Relaxed crystal structures

Ca3N2 (C2/m), relaxed in r2SCAN:
{"group": "C2/m", "cell": {"a": 11.658, "b": 4.806, "c": 7.831, "beta": 115.05}, "sites": [["N", "4i", 0.979, 0, 0.2131], ["N", "4i", 0.3256, 0, 0.4135], ["Ca", "4i", 0.1455, 0, 0.1188], ["Ca", "4i", 0.1602, 0, 0.5383], ["Ca", "4i", 0.4757, 0, 0.2883]]}

Ca3N2 (I4/m), relaxed in r2SCAN:
{"group": "I4/m", "cell": {"a": 16.299, "c": 3.566}, "sites": [["Ca", "8h", 0.3233, 0.2046, 0], ["Ca", "8h", 0.1331, 0.1362, 0], ["Ca", "8h", 0.517, 0.2186, 0], ["N", "8h", 0.7248, 0.6503, 0], ["N", "8h", 0.9284, 0.7356, 0]]}

Ca3N2 (I4/m), relaxed in r2SCAN:
{"group": "I4/m", "cell": {"a": 14.298, "c": 3.682}, "sites": [["Ca", "8h", 0.3081, 0.1884, 0], ["Ca", "8h", 0.0844, 0.1603, 0], ["Ca", "8h", 0.5268, 0.1649, 0], ["N", "8h", 0.6904, 0.6427, 0], ["N", "8h", 0.9249, 0.6735, 0]]}

Ca3N2 (Pnma), relaxed in r2SCAN:
{"group": "Pnma", "cell": {"a": 6.495, "b": 3.527, "c": 14.043}, "sites": [["N", "4c", 0.7629, 0.25, 0.5474], ["N", "4c", 0.1773, 0.25, 0.1963], ["Ca", "4c", 0.0338, 0.25, 0.3994], ["Ca", "4c", 0.136, 0.25, 0.7804], ["Ca", "4c", 0.3703, 0.25, 0.5659]]}

Ca3N2 (R-3m), relaxed in r2SCAN:
{"group": "R-3m", "cell": {"a": 4.107, "c": 22.53}, "sites": [["Ca", "3a", 0, 0, 0], ["N", "6c", 0, 0, 0.1007], ["Ca", "6c", 0, 0, 0.2136]]}

Ca3N2 (R32), relaxed in r2SCAN:
{"group": "R32", "cell": {"a": 5.985, "c": 8.796}, "sites": [["Ca", "9e", 0.2962, 0, 0.5], ["N", "6c", 0, 0, 0.2987]]}

Ca3N2 (P-4c2), relaxed in r2SCAN:
{"group": "P-4c2", "cell": {"a": 6.152, "c": 9.086}, "sites": [["N", "2b", 0.5, 0.5, 0.25], ["N", "2c", 0, 0, 0], ["N", "4i", 0, 0.5, 0.1203], ["Ca", "4e", 0.2351, 0.2351, 0.25], ["Ca", "8j", 0.2724, 0.2428, 0.583]]}

Ca3N2 (Pn-3m), relaxed in r2SCANh:
{"group": "Pn-3m", "origin": 2, "cell": {"a": 5.711}, "sites": [["N", "4b", 0, 0, 0], ["Ca", "6d", 0.25, 0.75, 0.75]]}

Ca3N2 (P63/mmc), relaxed in r2SCAN:
{"group": "P6_3/mmc", "cell": {"a": 3.984, "c": 13.787}, "sites": [["N", "2a", 0, 0, 0], ["N", "2c", "1/3", "2/3", 0.25], ["Ca", "2b", 0, 0, 0.25], ["Ca", "4f", "1/3", "2/3", 0.0788]]}
